Relaxed structures from a DFT study of the 180° domain wall on (010) in polar orthorhombic (Pca21) HfO2

They can include metastable forms and reference structures, such as a clean host or a free molecule. Learned potentials proposed many of the starting structures, and made any amorphous part.

The unit cell (HfO2), relaxed in r2SCAN+rVV10:
{"group": "Pca2_1", "cell": {"a": 5.153, "b": 5.018, "c": 5.067}, "sites": [["Hf", "4a", 0.0322, 0.7677, 0.9983], ["O", "4a", 0.1303, 0.5734, 0.6344], ["O", "4a", 0.2371, 0.0415, 0.2473]]}

The unit cell (HfO2), relaxed in LDA:
{"group": "Pca2_1", "cell": {"a": 5.104, "b": 4.977, "c": 5.023}, "sites": [["Hf", "4a", 0.0325, 0.7681, 0.9989], ["O", "4a", 0.1302, 0.5739, 0.6352], ["O", "4a", 0.2376, 0.042, 0.2459]]}

The unit cell (HfO2), relaxed in HSE06:
{"group": "Pca2_1", "cell": {"a": 5.166, "b": 5.034, "c": 5.083}, "sites": [["Hf", "4a", 0.032, 0.7669, 0.9962], ["O", "4a", 0.1335, 0.5702, 0.638], ["O", "4a", 0.235, 0.0388, 0.2457]]}

The unit cell (HfO2), relaxed in r2SCAN:
{"group": "Pca2_1", "cell": {"a": 5.168, "b": 5.03, "c": 5.081}, "sites": [["Hf", "4a", 0.032, 0.7673, 0.9974], ["O", "4a", 0.1319, 0.5716, 0.6362], ["O", "4a", 0.2354, 0.0402, 0.2463]]}

The unit cell (HfO2), relaxed in PBEsol:
{"group": "Pca2_1", "cell": {"a": 5.15, "b": 5.018, "c": 5.066}, "sites": [["Hf", "4a", 0.0324, 0.7677, 0.9983], ["O", "4a", 0.1311, 0.5727, 0.6358], ["O", "4a", 0.2365, 0.0412, 0.2459]]}
